Relaxed structures: amorphous SiO2/HfO2 with an oxide layer of 75% Al and 25% Th

Each slab has the added oxide between SiO2 below and HfO2 above. Learned potentials melted, quenched and relaxed it. DFT then relaxed only its middle, for up to 12 steps.

A slab (Al6Hf24O109Si24Th2), relaxed in r2SCAN:
165
Lattice="10.5 0 0 0 10.5 0 0 0 29" pbc="T T F"
O 4.412 6.795 5.383
O 7.144 5.593 5.484
O 6.762 8.245 5.523
O 9.366 8.758 5.531
O 7.743 0.365 5.717
O 1.712 7.989 5.713
O 1.966 5.513 5.919
Si 6.051 6.814 5.898
O 9.973 4.476 5.966
Si 2.872 6.86 6.104
Si 7.913 9.271 6.112
O 7.751 3.126 6.262
Si 8.308 4.665 6.288
O 5.55 1.588 6.393
Si 0.274 8.526 6.351
Si 7.18 1.645 6.592
Si 0.908 4.649 6.825
O 0.64 10.018 6.842
O 3.124 0.401 6.944
O 1.903 3.441 7.348
Si 4.538 0.977 7.511
O 5.881 6.712 7.51
O 10.245 7.582 7.551
O 8.402 5.485 7.685
O 3.268 7.054 7.681
Si 1.796 0.036 7.813
O 7.734 9.245 7.76
O 4.245 4.676 7.886
O 7.498 1.3 8.17
O 0.429 5.288 8.257
Si 4.544 6.226 8.268
Si 9.655 6.299 8.336
Si 3.195 3.532 8.36
O 5.365 10.351 8.361
O 4.045 2.17 8.469
O 1.057 1.199 8.708
Si 6.973 10.341 8.719
O 2.264 9.379 8.859
O 9.444 2.296 9.005
Si 10.217 1.018 9.617
O 9.882 9.906 9.587
O 9.267 7.049 9.713
O 2.676 3.945 9.867
O 4.784 6.401 9.86
O 7.28 10.302 10.263
Al 9.253 3.239 10.404
Si 9.858 8.437 10.372
Si 2.21 9.047 10.442
O 0.125 4.176 10.849
O 0.897 8.114 10.758
O 7.819 3.936 10.98
O 3.522 8.301 11.027
Si 1.676 3.953 11.122
Si 4.839 7.387 11.144
O 9.929 1.536 11.243
O 6.227 8.209 11.192
O 2.005 10.417 11.207
Si 7.354 9.313 11.54
O 8.848 8.664 11.621
O 1.771 2.546 11.969
O 2.018 5.092 12.271
Al 2.559 0.998 12.385
Si 7.557 4.012 12.561
O 4.888 6.623 12.597
O 4.162 1.074 12.822
O 7.146 10.205 12.825
O 6.267 3.181 12.968
Hf 10.415 2.135 13.13
O 7.315 5.556 13.057
O 8.908 3.391 13.291
Si 6.134 6.48 13.646
O 1.377 0.724 13.738
Al 5.182 2.088 13.671
Si 1.618 5.03 13.821
Al 7.684 0.182 14.342
O 9.387 0.685 14.328
O 0.632 6.227 14.344
O 6.748 7.838 14.29
O 1.133 3.539 14.364
O 6.179 1.125 14.806
O 2.913 5.262 14.76
O 4.383 3.085 14.901
Hf 0.478 9.934 14.996
O 5.54 5.873 15.067
O 9.764 8.327 15.067
O 2.408 9.053 15.357
Si 10.277 6.876 15.569
Al 5.457 4.229 15.693
O 8.978 5.978 15.925
Hf 2.639 3.349 15.998
O 7.075 3.726 15.98
O 7.323 9.973 15.985
Th 3.047 6.951 16.216
Si 6 0.446 16.29
Th 7.154 7.631 16.46
O 2.711 1.54 16.626
O 4.682 10.09 16.691
Al 2.839 10.298 16.662
O 0.782 7.155 16.882
O 0.809 10.279 16.867
Hf 8.622 4.149 16.977
O 4.283 4.502 17.036
O 1.461 4.52 17.107
O 9.755 2.539 17.199
O 4.891 7.391 17.333
O 6.147 1.613 17.378
O 6.841 5.683 17.993
O 9.266 8.733 18.01
O 2.789 9.197 18.163
O 6.631 9.012 18.299
O 9.485 5.509 18.396
Hf 0.697 9.012 18.518
O 2.892 6.17 18.581
Hf 0.983 5.45 18.796
Hf 4.784 5.565 18.776
Hf 4.726 8.998 18.937
O 8.101 3.369 18.997
Hf 9.788 2.033 19.09
Hf 6.441 2.008 19.229
O 8.09 0.817 19.389
Hf 8.182 9.242 19.523
O 0.218 0.182 19.611
O 5.399 0.296 19.747
O 0.435 3.671 19.714
O 5.594 3.875 19.71
Hf 7.988 5.525 19.672
O 0.606 7.341 19.689
O 5.229 7.273 19.814
O 7.904 7.361 20.079
O 4.163 2.046 21.376
O 9.417 2.044 21.352
O 4.162 5.545 21.375
O 9.416 5.543 21.352
O 4.162 9.044 21.376
O 9.415 9.043 21.352
O 1.445 2.037 21.561
O 6.69 2.047 21.56
O 1.444 5.539 21.559
O 6.689 5.544 21.56
O 1.445 9.04 21.562
O 6.687 9.045 21.562
Hf 0.33 0.289 21.84
Hf 0.33 3.789 21.837
Hf 0.33 7.29 21.837
Hf 5.575 0.295 21.857
Hf 5.575 3.794 21.858
Hf 5.575 7.293 21.858
Hf 8.167 2.044 22.94
Hf 8.167 5.543 22.939
Hf 8.166 9.043 22.94
Hf 2.91 2.038 22.959
Hf 2.909 5.539 22.957
Hf 2.91 9.038 22.959
O 4.205 0.292 23.332
O 9.458 0.293 23.308
O 4.206 3.792 23.333
O 9.461 3.79 23.308
O 4.206 7.29 23.332
O 9.459 7.294 23.307
O 1.762 0.288 23.38
O 7.019 0.296 23.375
O 1.762 3.789 23.375
O 7.021 3.795 23.376
O 1.762 7.288 23.375
O 7.02 7.293 23.374

A slab (Al6Hf24O109Si24Th2), relaxed in r2SCAN:
165
Lattice="10.5 0 0 0 10.5 0 0 0 29" pbc="T T F"
O 4.008 6.889 5.357
O 0.987 2.714 5.495
O 1.86 5.415 5.483
O 1.375 8.033 5.541
O 0.278 0.039 5.687
O 5.607 4.732 5.727
O 6.736 7.254 5.742
O 9.162 8.438 5.895
Si 2.464 6.873 5.953
O 5.872 1.86 6.078
Si 0.933 4.253 6.116
Si 5.41 6.345 6.051
O 9.908 4.815 6.222
Si 0.179 8.973 6.194
Si 1.073 1.298 6.346
O 6.916 9.828 6.34
Si 6.163 3.413 6.544
Si 7.649 8.38 6.532
O 2.594 0.757 6.567
O 7.766 3.491 6.563
Si 6.219 0.589 7.075
Si 8.824 4.387 7.362
O 1.383 4.031 7.646
O 5.21 6.527 7.649
O 2.664 7.051 7.573
O 4.829 0.07 7.771
O 0.377 8.959 7.792
O 0.527 1.597 7.876
Si 3.307 0.58 8.023
O 5.564 3.476 8.045
O 8.032 5.595 8.042
O 7.77 8.082 8.143
O 7.292 1.156 8.187
Si 3.836 6.4 8.5
O 3.392 2.081 8.645
Si 0.557 3.048 8.625
O 9.531 3.603 8.603
O 3.46 4.846 8.623
Si 4.21 3.451 8.909
O 2.446 10.055 8.985
Si 7.787 6.795 9.064
Si 1.017 9.396 9.226
Si 7.209 0.75 9.958
O 6.511 6.529 10.04
O 3.763 7.045 9.954
O 1.102 2.759 10.098
O 8.946 7.333 10.058
O 1.087 8.049 10.106
O 0.471 0.092 10.212
O 4.806 3.533 10.369
O 5.644 0.877 10.564
O 7.771 9.718 10.555
O 8.221 1.746 10.725
Si 1.192 1.377 10.982
Si 8.539 8.411 11.209
O 2.819 1.261 11.358
O 0.126 5.925 11.433
Si 0.64 7.452 11.539
Al 3.443 6.755 11.619
Si 4.469 1.264 11.731
Si 6.352 6.585 11.656
Si 4.862 4.109 11.861
Si 9.015 2.123 12.136
O 9.087 3.749 12.117
O 3.628 5.098 12.101
O 9.934 8.476 12.097
O 0.077 1.571 12.157
O 6.175 5.062 12.171
O 7.621 7.431 12.188
O 5.054 7.508 12.207
O 4.93 2.633 12.55
O 2.017 7.431 12.464
Si 10.145 4.887 12.622
O 4.562 0.082 12.851
O 0.974 4.134 13.063
Al 5.245 9 13.296
O 8.214 1.485 13.391
O 9.471 5.834 13.746
O 6.884 9.102 13.951
Al 1.962 3.669 14.321
O 3.149 2.303 14.37
O 3.905 8.747 14.415
Hf 7.564 0.308 14.896
O 3.144 4.967 14.899
Th 8.748 7.502 14.984
Hf 3.597 0.394 15.101
Th 2.534 7.316 15.332
O 9.135 9.711 15.27
O 5.459 0.261 15.591
O 6.059 3.122 15.742
O 1.166 3.381 15.83
O 6.83 6.574 15.792
Hf 4.186 3.464 15.856
O 0.491 6.94 15.876
O 1.994 9.738 15.922
O 7.809 0.981 16.846
O 3.472 1.737 16.77
Al 6.697 2.326 17.13
O 4.019 7.796 17.115
O 4.595 4.892 17.338
O 9.748 5.037 17.438
Hf 5.795 6.718 17.405
O 9.549 8.21 17.424
Hf 0.692 9.863 17.521
O -0.001 1.348 17.579
Hf 0.67 3.463 17.642
O 6.616 8.599 17.714
Al 0.297 6.62 17.776
O 5.591 1.36 18.069
O 1.688 5.373 18.078
O 1.48 7.998 18.199
Al 6.163 10.23 18.194
O 7.628 3.139 18.371
O 2.314 10.333 18.648
Hf 8.903 1.31 18.842
Hf 3.681 1.452 18.805
O 2.271 2.993 18.768
O 7.274 6.389 18.788
Hf 3.291 8.442 18.926
Hf 3.41 4.759 18.994
Hf 8.538 4.839 18.989
Hf 8.347 8.346 18.975
O 4.713 9.946 19.307
O 7.566 10.274 19.255
O 9.906 3.142 19.433
O 4.379 6.646 19.407
O 9.85 6.609 19.432
O 9.998 10.016 19.351
O 4.628 3.187 19.515
O 3.472 1.352 21.073
O 8.722 1.355 21.061
O 3.472 4.851 21.073
O 8.726 4.857 21.058
O 3.468 8.359 21.073
O 8.722 8.366 21.058
O 0.754 1.357 21.264
O 6 1.353 21.267
O 0.754 4.854 21.26
O 6 4.857 21.259
O 0.751 8.358 21.266
O 5.998 8.357 21.26
Hf 10.139 3.104 21.544
Hf 10.141 6.606 21.542
Hf 10.137 10.108 21.546
Hf 4.886 3.104 21.553
Hf 4.885 6.605 21.553
Hf 4.883 10.105 21.556
Hf 7.477 1.354 22.649
Hf 7.476 4.857 22.643
Hf 7.475 8.357 22.645
Hf 2.223 1.353 22.659
Hf 2.222 4.851 22.657
Hf 2.221 8.355 22.659
O 3.52 3.101 23.029
O 8.77 3.107 23.014
O 3.52 6.604 23.029
O 8.773 6.609 23.011
O 3.519 10.104 23.034
O 8.771 10.108 23.022
O 1.075 3.106 23.08
O 6.33 3.109 23.074
O 1.078 6.603 23.075
O 6.332 6.607 23.073
O 1.076 10.106 23.08
O 6.329 10.103 23.078

A slab (Al6Hf24O109Si24Th2), relaxed in r2SCAN:
165
Lattice="10.5 0 0 0 10.5 0 0 0 29" pbc="T T F"
O 7.545 0.778 5.279
O 10.329 0.141 5.395
O 1.851 8.677 5.506
O 4.796 1.503 5.622
O 2.401 5.958 5.724
O 2.276 0.732 5.772
O 6.737 3.185 5.79
Si 8.825 0.057 6.007
Si 6.364 1.635 6.035
O 4.416 7.71 6.008
O 8.548 8.969 6.002
Si 1.202 10.078 6.1
O 6.147 5.694 6.202
Si 2.773 7.508 6.16
O 2.776 3.269 6.282
Si 3.366 1.736 6.389
O 0.393 4.509 6.738
Si 2.027 4.667 6.692
Si 6.69 4.343 6.903
O 9.346 6.672 6.943
Si 5.548 6.995 6.964
Si 8.456 7.984 7.268
O 8.212 4.478 7.446
O 8.913 0.657 7.539
O 6.854 7.806 7.476
O 6.475 1.238 7.618
Si 9.656 5.201 7.554
O 0.888 9.844 7.69
O 2.497 7.604 7.759
O 3.584 1.217 7.905
O 5.593 3.934 8.045
O 2.55 5.073 8.18
O 4.798 6.534 8.324
Si 7.773 1.135 8.601
O 9.142 8.653 8.572
Si 3.217 6.475 8.67
Si 0.05 9.358 8.992
O 10.115 5.268 9.101
O 8.242 2.51 9.404
Si 3.811 1.118 9.491
Si 5.312 3.607 9.626
O 0.99 8.32 9.746
O 7.476 0.139 9.814
O 5.153 1.984 9.855
O 2.531 1.893 10.113
O 2.93 6.698 10.226
O 3.835 10.154 10.22
O 10.028 10.348 10.158
O 3.929 4.135 10.32
O 6.582 4.247 10.387
Si 0.037 5.055 10.636
Si 7.951 3.444 10.719
O 1.277 4.048 10.805
Si 2.663 3.278 10.926
Si 1.672 7.474 10.89
Si 8.569 10.117 10.933
O 9.187 4.392 11.208
O 0.558 6.407 11.416
O 7.972 8.7 11.376
Si 3.747 9.452 11.701
O 2.41 8.48 11.947
O 7.64 2.685 12.103
O 5.09 8.756 12.133
O 8.762 0.439 12.295
O 2.91 2.839 12.473
Al 6.777 8.6 12.641
O 3.167 0.114 12.787
Si 3.262 1.657 13.494
Si 8.384 2.904 13.513
O 7.369 7.271 13.604
O 9.87 2.247 13.793
O 0.156 9.709 13.915
O 6.886 9.889 13.919
O 8.258 4.366 14.131
Al 1.833 9.937 14.076
Hf 8.953 0.084 14.223
O 4.644 1.881 14.18
O 2.059 1.232 14.552
O 7.57 1.98 14.638
O 1.769 4.027 15.03
O 9.765 6.76 15.003
Si 8.202 7.199 14.958
O 2.648 8.897 15.142
Al 5.916 1.992 15.298
Hf 0.575 2.475 15.479
Al 6.497 9.418 15.584
O 8.149 8.7 15.706
Th 1.004 5.799 15.851
O 7.403 6.106 15.919
O 9.687 0.916 16.068
Hf 7.941 4.067 16.108
O 6.01 3.499 16.208
O 5.377 8.198 16.181
O 6.024 0.508 16.306
O 9.976 3.985 16.282
Al 3.652 8.502 16.453
O 3.124 6.918 17.072
O 1.108 2.057 17.457
Th 5.801 6.095 17.572
O 7.886 2.278 17.838
O 3.744 9.688 17.836
O 7.694 4.925 18.014
Hf 9.621 0.923 18.085
O 1.145 5.288 18.081
O 4.337 1.854 18.209
O 4.047 4.854 18.193
O 0.81 10.093 18.181
O 7.878 10.184 18.164
Hf 6.259 1.076 18.324
Hf 2.519 0.972 18.429
Al 2.673 6.033 18.64
O 6.004 7.819 19.126
O 9.51 7.794 19.249
O 9.777 2.47 19.42
O 2.521 7.651 19.517
Hf 4.359 3.496 19.647
Hf 7.909 3.704 19.556
Hf 0.768 3.86 19.569
Hf 7.881 8.842 19.612
Hf 4.239 8.886 19.629
O 2.416 2.504 19.745
Hf 0.679 8.788 19.651
O 6.203 2.484 19.784
O 5.997 4.965 20.026
O 5.904 10.251 19.963
O 9.568 4.896 20.13
O 2.62 10.24 20.103
O 9.546 10.214 20.087
O 2.551 5.02 20.152
O 0.787 3.828 21.718
O 4.288 3.827 21.715
O 7.791 3.829 21.713
O 0.78 9.079 21.71
O 4.289 9.077 21.71
O 7.8 9.079 21.71
O 0.787 1.106 21.905
O 4.289 1.103 21.906
O 7.79 1.106 21.902
O 0.786 6.353 21.907
O 4.287 6.352 21.907
O 7.788 6.355 21.902
Hf 2.535 5.238 22.2
Hf 6.038 5.239 22.197
Hf 9.536 5.237 22.198
Hf 2.536 10.492 22.194
Hf 6.041 10.49 22.192
Hf 9.539 10.487 22.196
Hf 0.787 2.572 23.3
Hf 4.289 2.574 23.297
Hf 7.79 2.573 23.296
Hf 0.785 7.826 23.295
Hf 4.288 7.825 23.294
Hf 7.79 7.825 23.293
O 2.538 1.426 23.721
O 6.039 1.425 23.72
O 9.538 1.422 23.723
O 2.538 3.868 23.673
O 6.04 3.867 23.668
O 9.534 3.865 23.672
O 2.536 6.678 23.722
O 6.038 6.677 23.721
O 9.535 6.673 23.723
O 2.534 9.118 23.662
O 6.041 9.117 23.662
O 9.539 9.116 23.673

A slab (Al6Hf24O109Si24Th2), relaxed in r2SCAN:
165
Lattice="10.5 0 0 0 10.5 0 0 0 29" pbc="T T F"
O 3.939 5.173 5.406
O 6.318 6.711 5.383
O 1.421 1.264 5.637
O 8.316 8.392 5.561
O 9.181 1.003 5.703
O 1.202 4.577 5.701
O 3.978 0.631 5.838
O 0.269 9.429 5.837
O 8.992 4.563 5.899
O 10.44 6.802 5.909
O 5.67 9.144 5.869
O 6.534 1.057 6.062
Si 5.37 5.598 6.074
Si 6.825 8.054 6.144
Si 0.126 0.5 6.22
O 6.305 4.277 6.231
Si 2.709 4.539 6.293
Si 9.786 8.22 6.268
Si 10.389 5.257 6.382
Si 5.329 0.082 6.512
Si 2.78 1.459 6.506
O 3.137 3.019 6.591
Si 7.97 1.132 6.784
Si 7.769 4.099 6.889
O 8.038 2.604 7.419
O 4.993 6.322 7.475
O 2.613 5.385 7.678
O 0.086 0.824 7.833
O 7.034 8.044 7.773
O 9.595 8.329 7.883
O 8.042 10.459 7.896
O 2.591 0.856 8.007
O 10.423 5.112 8.016
O 5.168 0.045 8.135
O 7.86 4.992 8.239
Si 3.793 6.082 8.518
Si 8.206 8.943 8.462
Si 1.27 0.757 8.934
Si 9.235 4.966 9.108
O 3.201 7.502 9.228
Si 5.042 0.362 9.642
O 1.691 9.802 9.647
O 9.409 3.559 9.839
O 4.19 5.19 9.811
O 4.36 1.82 9.99
O 0.942 1.869 10.057
O 9.21 6.202 10.116
O 8.099 8.668 10.052
Si 2.908 8.814 10.21
O 6.522 0.877 10.262
O 4.355 9.612 10.31
Si 5.722 2.215 10.816
Si 10.142 2.515 10.832
O 6.12 3.767 10.777
Si 8.777 7.482 10.974
Si 4.824 4.731 11.212
O 9.151 1.365 11.325
O 10.146 8.118 11.549
O 2.708 8.659 11.813
O 3.853 3.679 12.03
O 0.016 3.432 12.145
O 5.337 5.979 12.106
O 7.771 6.955 12.135
O 5.561 1.744 12.376
Si 10.316 8.948 12.941
Th 7.87 0.739 13.035
Al 2.561 9.911 13.034
O 0.82 10.21 12.957
Si 4.212 2.466 13.116
Si 6.505 6.575 13.104
O 3.194 1.183 13.257
O 8.049 3.228 13.337
O 8.842 9.354 13.41
Si 9.696 3.355 13.55
O 0.349 7.828 14.022
O 6.189 7.831 14.082
O 6.845 5.427 14.213
O 9.992 1.964 14.298
O 4.994 3.177 14.312
Al 6.681 3.68 14.373
O 10.092 4.677 14.438
Al 10.046 6.415 14.732
O 2.585 9.49 14.783
O 7.167 0.957 14.994
O 2.133 3.304 14.959
Th 1.468 1.242 15.339
O 8.753 6.915 15.724
O 0.934 6.404 15.861
Hf 1.329 8.43 15.949
Hf 6.694 7.359 16.004
O 6.802 3.347 16.127
Hf 1.2 4.41 16.225
O 5.002 6.046 16.206
O 0.165 10.052 16.158
Al 6.962 1.592 16.605
Al 5.911 4.663 16.82
O 0.581 2.558 17.203
O 5.599 0.782 17.303
O 7.237 5.8 17.333
O 2.661 0.904 17.351
O 7.893 8.499 17.402
O 8.58 1.486 17.471
O 2.514 5.051 17.539
O 2.739 8.278 17.478
O 5.347 8.28 17.491
O 10.16 4.798 17.703
O 0.062 8.216 17.788
Hf 9.221 6.656 17.934
Hf 4.179 10.104 17.956
Hf 9.214 10.072 17.954
Hf 4.037 6.507 18.065
Al 9.457 3.03 18.175
O 5.149 4.572 18.379
O 7.985 3.709 18.878
Hf 1.629 1.47 19.146
Hf 1.394 4.795 19.315
Hf 1.492 8.382 19.304
Hf 6.668 8.557 19.26
Hf 6.839 5.132 19.398
O 0.125 10.308 19.385
O 2.552 3.149 19.541
O 2.571 6.615 19.518
O 7.954 6.822 19.51
O 8.031 9.924 19.492
O 2.621 10.089 19.473
O 10.492 3.009 19.659
O 0.028 6.536 19.659
O 5.287 6.757 19.67
O 5.164 9.869 19.671
O 1.113 1.358 21.354
O 6.363 1.358 21.356
O 1.113 4.867 21.352
O 6.364 4.863 21.356
O 1.115 8.365 21.353
O 6.364 8.364 21.356
O 3.836 1.368 21.549
O 9.085 1.369 21.549
O 9.085 4.867 21.548
O 3.836 8.366 21.549
O 9.087 8.366 21.549
O 3.836 4.867 21.55
Hf 4.95 3.118 21.842
Hf 10.199 3.119 21.839
Hf 4.951 6.618 21.839
Hf 10.202 6.617 21.837
Hf 4.952 10.117 21.839
Hf 10.202 10.117 21.837
Hf 2.365 1.364 22.938
Hf 7.616 1.365 22.94
Hf 2.365 4.866 22.938
Hf 7.616 4.866 22.94
Hf 2.365 8.366 22.938
Hf 7.617 8.365 22.939
O 1.073 3.118 23.308
O 6.323 3.116 23.314
O 1.072 6.619 23.31
O 6.323 6.62 23.312
O 1.072 10.117 23.31
O 6.323 10.118 23.312
O 3.513 3.116 23.366
O 8.764 3.118 23.366
O 3.513 6.616 23.363
O 8.765 6.615 23.364
O 3.513 10.116 23.363
O 8.764 10.116 23.362

A slab (Al6Hf24O109Si24Th2), relaxed in r2SCAN:
165
Lattice="10.5 0 0 0 10.5 0 0 0 29" pbc="T T F"
O 1.486 5.811 5.338
O 1.448 0.438 5.632
O 2.027 2.975 5.594
O 0.643 8.482 5.695
O 9.312 0.175 6.013
O 3.98 1.221 6.01
O 10.128 4.132 6.091
Si 1.259 4.335 6.052
O 6.756 0.891 6.175
Si 1.515 7.2 6.247
Si 2.407 1.551 6.328
O 5.111 9.277 6.256
Si 0.287 9.986 6.254
O 3.102 7.544 6.461
Si 5.26 0.381 6.58
Si 8.188 0.898 6.987
Si 4.492 8.036 7.139
O 8.543 2.497 7.314
Si 9.067 4.085 7.346
O 7.865 5.227 7.268
O 5.612 6.841 7.335
O 1.867 4.511 7.555
O 0.76 6.857 7.653
O 0.387 9.993 7.877
O 2.063 1.444 7.958
Si 6.961 6.324 8.133
O 5.217 0.581 8.181
O 8.077 10.421 8.332
Si 0.943 5.465 8.475
O 10.018 4.666 8.597
O 7.754 7.709 8.566
O 4.125 8.691 8.596
Si 0.948 0.635 8.879
Si 7.702 9.167 9.264
Si 4.861 9.972 9.289
O 10.355 1.682 9.431
O 6.721 5.63 9.549
O 1.715 5.36 9.893
O 6.22 9.37 9.945
O 3.222 2.929 10.165
O 1.462 10.291 10.193
O 4.18 0.358 10.503
O 8.717 9.184 10.479
Si 2.703 4.382 10.749
O 8.062 1.84 10.756
Si 9.648 1.782 10.896
O 5.692 2.538 10.872
Si 4.218 1.939 11.014
Si 7.353 5.821 11.041
O 3.994 5.281 11.094
O 8.703 6.697 11.256
O 7.525 4.322 11.53
O 10.083 3.142 11.64
Si 7.082 2.776 11.665
Si 0.826 9.981 11.687
O 10.111 0.56 11.828
O 6.181 6.661 11.815
Si 9.046 8.23 11.754
O 0.151 8.502 11.914
O 1.979 3.913 12.097
Si 4.721 6.027 12.321
O 3.891 2.007 12.604
Si 0.598 3.556 12.802
O 4.03 7.362 12.845
O 1.828 10.297 12.889
O 8.152 8.662 13.035
O 7.118 2.439 13.22
Th 5.596 8.88 13.287
O 0.177 4.967 13.462
O 5.165 4.997 13.464
O 0.653 2.338 13.97
O 8.093 5.191 14.099
Si 3.898 2.439 14.17
O 5.685 0.275 14.281
Al 1.575 0.707 14.335
O 2.991 3.721 14.508
Si 9.593 5.436 14.595
Al 6.868 1.531 14.803
O 8.548 0.675 14.887
O 3.195 1.138 14.92
Hf 6.45 4.492 14.854
O 5.28 2.724 14.953
O 9.697 6.979 15.002
O 6.607 8.213 15.192
O 4.198 8.823 15.237
Th 8.72 8.847 15.504
O 10.03 4.268 15.705
O 0.701 10.477 15.677
Hf 9.624 2.146 15.778
O 7.658 2.976 15.764
Hf 1.675 4.2 15.837
O 1.528 6.144 15.886
O 6.107 5.957 16.197
Al 5.141 7.647 16.248
Hf 4.627 0.076 16.278
O 6.371 0.974 16.577
O 1.048 2.46 16.682
Al 1.146 9.838 17.309
O 3.972 6.737 17.367
O 8.925 1.467 17.525
O 10.233 8.785 17.463
O 7.899 7.656 17.623
O 5.223 8.976 17.589
O 3.455 1.103 17.673
O 2.549 4.427 17.706
Hf 1.915 6.677 17.672
O 2.333 8.635 17.834
Hf 7.019 2.436 17.946
O 8.304 4.428 17.863
O 5.707 4.074 18.137
Hf 6.942 5.891 18.108
Al 1.93 2.201 18.254
O 1.02 0.57 18.572
O 0.178 6.274 18.754
Hf 9.269 7.979 19.032
O 5.851 1.478 19.11
Hf 4.089 4.73 19.103
Hf 4.17 8.118 19.091
O 0.466 2.972 19.195
Hf 9.748 1.155 19.311
Hf 9.7 4.534 19.269
Al 4.204 1.076 19.438
O 5.49 6.399 19.389
O 3.209 2.712 19.62
O 8.365 2.739 19.721
O 8.302 6.235 19.744
O 2.913 6.402 19.656
O 8.741 9.854 19.656
O 3.554 9.918 19.786
O 9.562 1.087 21.34
O 4.319 4.58 21.35
O 9.563 4.585 21.344
O 9.566 8.082 21.345
O 4.315 1.078 21.352
O 4.319 8.073 21.355
O 1.788 1.073 21.536
O 7.034 1.088 21.544
O 1.788 4.572 21.538
O 7.037 4.59 21.549
O 1.792 8.072 21.543
O 7.037 8.085 21.547
Hf 2.904 2.825 21.829
Hf 8.15 2.837 21.829
Hf 2.906 6.321 21.833
Hf 8.152 6.336 21.833
Hf 2.905 9.824 21.834
Hf 8.149 9.837 21.827
Hf 0.315 1.075 22.924
Hf 5.566 1.083 22.938
Hf 0.316 4.573 22.927
Hf 5.565 4.583 22.94
Hf 0.317 8.073 22.929
Hf 5.568 8.08 22.942
O 4.272 2.832 23.307
O 9.522 2.833 23.3
O 4.269 6.324 23.315
O 9.52 6.331 23.306
O 4.269 9.83 23.313
O 9.519 9.837 23.298
O 1.464 2.822 23.351
O 6.715 2.834 23.36
O 1.461 6.32 23.352
O 6.714 6.337 23.366
O 1.46 9.823 23.352
O 6.712 9.834 23.357

A slab (Al6Hf24O109Si24Th2), relaxed in r2SCAN:
165
Lattice="10.5 0 0 0 10.5 0 0 0 29" pbc="T T F"
O 1.109 0.936 5.345
O 3.78 10.468 5.266
O 6.567 9.819 5.525
O 9.047 0.356 5.556
O 8.426 7.992 5.683
Si 2.573 0.771 6.026
Si 8.095 9.594 6.057
Si 10.237 1.318 6.18
O 10.096 2.97 6.19
O 6.473 6.124 6.182
Si 5.128 10.182 6.19
O 3.135 2.263 6.364
O 8.878 5.301 6.429
Si 7.968 6.648 6.539
O 5.051 3.951 6.709
O 5.435 1.147 6.872
O 4.681 8.892 7.075
Si 4.541 2.48 7.16
Si 9.962 4.317 7.152
Si 5.628 5.337 7.332
O 0.673 5.413 7.432
O 2.347 10.496 7.461
O 10.433 0.871 7.734
O 8.275 9.634 7.67
O 4.578 6.407 7.94
O 2.32 7.533 7.85
O 7.896 7.128 8.108
Si 3.906 7.888 8.089
Si 0.96 6.769 8.325
O 10.276 7.886 8.313
O 6.603 4.826 8.531
Si 1.273 0.52 8.566
O 9.624 3.639 8.599
Si 8.754 8.41 8.622
O 4.354 2.448 8.767
O 1.919 1.895 9.167
O 4.3 8.436 9.531
Si 3.369 1.839 9.88
O 1.236 6.491 9.901
O 0.742 10.312 9.927
Si 6.819 4.339 10.115
O 8.422 8.812 10.135
Si 9.593 3.436 10.156
O 3.706 0.331 10.325
O 9.474 1.825 10.415
O 6.522 2.776 10.525
O 8.393 4.452 10.574
O 0.569 3.835 10.682
Si 3.915 9.296 10.824
Si 10.454 0.703 11.089
O 5.884 5.234 11.084
O 3.398 5.96 11.243
Si 2.079 6.904 11.208
O 3.112 2.638 11.335
O 7.273 0.413 11.389
O 2.566 8.503 11.362
Si 8.19 9.587 11.56
Si 1.497 3.083 11.758
Si 6.861 1.907 11.898
O 4.971 9.242 11.988
O 9.669 10.139 11.992
O 0.94 1.57 12.05
Si 4.715 5.6 12.14
O 1.229 6.807 12.547
O 7.622 8.59 12.67
O 5.523 1.78 12.774
O 8.061 2.618 12.759
O 1.552 4.038 12.977
O 5.11 6.852 13.049
Al 3.86 1.691 13.088
Al 5.984 8.357 13.104
O 4.374 4.412 13.193
O 3.094 0.176 13.385
O 9.615 4.717 13.649
Al 0.684 5.507 13.581
Si 8.798 3.381 14.033
Th 2.991 8.632 14.091
O 3.087 2.596 14.429
Si 3.541 4.191 14.6
O 9.91 2.327 14.687
O 2.416 5.423 14.71
O 5.29 8.824 14.661
O 1.183 9.636 14.882
O 0.274 6.964 14.964
O 7.655 3.705 15.122
Th 1.125 1.378 15.525
O 4.669 4.116 15.81
Al 0.038 8.651 15.783
Al 5.416 9.742 16.121
O 6.926 0.021 16.206
Al 6.369 3.863 16.243
O 2.894 7.499 16.234
O 3.766 10.437 16.229
Hf 1.32 6.034 16.435
O 9.906 10.22 16.467
O 1.949 3.96 16.655
O 0.37 7.862 17.299
O 6.977 2.524 17.438
O 6.999 5.087 17.409
Hf 8.273 0.5 17.478
O 10.136 5.183 17.631
O 9.619 2.182 17.743
O 5.199 8.96 17.78
O 1.704 1.244 17.873
O 4.316 2.178 17.968
O 4.523 5.679 17.956
Hf 8.522 3.919 18.081
Hf 3.374 3.975 18.062
Hf 3.596 7.543 18.145
Hf 3.434 0.247 18.172
O 2.114 6.12 18.415
O 8.501 9.169 18.477
O 2.328 9.104 18.726
Hf 10.498 8.9 18.971
O 7.116 0.523 19.226
Hf 0.493 2.092 19.294
Hf 5.91 2.166 19.326
Hf 6.058 5.58 19.329
O 1.852 3.671 19.401
Hf 0.573 5.401 19.425
Hf 6.548 8.936 19.442
O 7.258 7.129 19.504
O 7.23 3.835 19.652
O 10.196 0.315 19.771
O 4.61 0.378 19.823
O 9.814 3.78 19.816
O 4.663 3.877 19.84
O 10.153 7.192 19.864
O 4.726 7.395 19.862
O 0.632 2.051 21.481
O 5.885 2.051 21.487
O 0.635 5.547 21.479
O 5.884 5.552 21.488
O 0.634 9.048 21.481
O 5.887 9.048 21.485
O 3.359 2.053 21.683
O 8.605 2.052 21.675
O 3.357 5.554 21.681
O 8.607 5.554 21.674
O 3.357 9.055 21.683
O 8.609 9.052 21.675
Hf 4.473 0.303 21.974
Hf 9.722 0.303 21.963
Hf 4.473 3.805 21.972
Hf 9.722 3.803 21.961
Hf 4.471 7.305 21.973
Hf 9.723 7.303 21.962
Hf 1.886 2.052 23.067
Hf 7.139 2.05 23.069
Hf 1.885 5.55 23.067
Hf 7.14 5.553 23.069
Hf 7.141 9.049 23.069
Hf 1.884 9.052 23.069
O 0.593 0.302 23.436
O 5.847 0.301 23.444
O 0.592 3.803 23.435
O 5.846 3.805 23.444
O 0.592 7.303 23.436
O 5.845 7.307 23.443
O 3.033 0.303 23.498
O 8.288 0.301 23.49
O 3.034 3.803 23.495
O 8.286 3.803 23.487
O 3.031 7.303 23.496
O 8.289 7.301 23.492
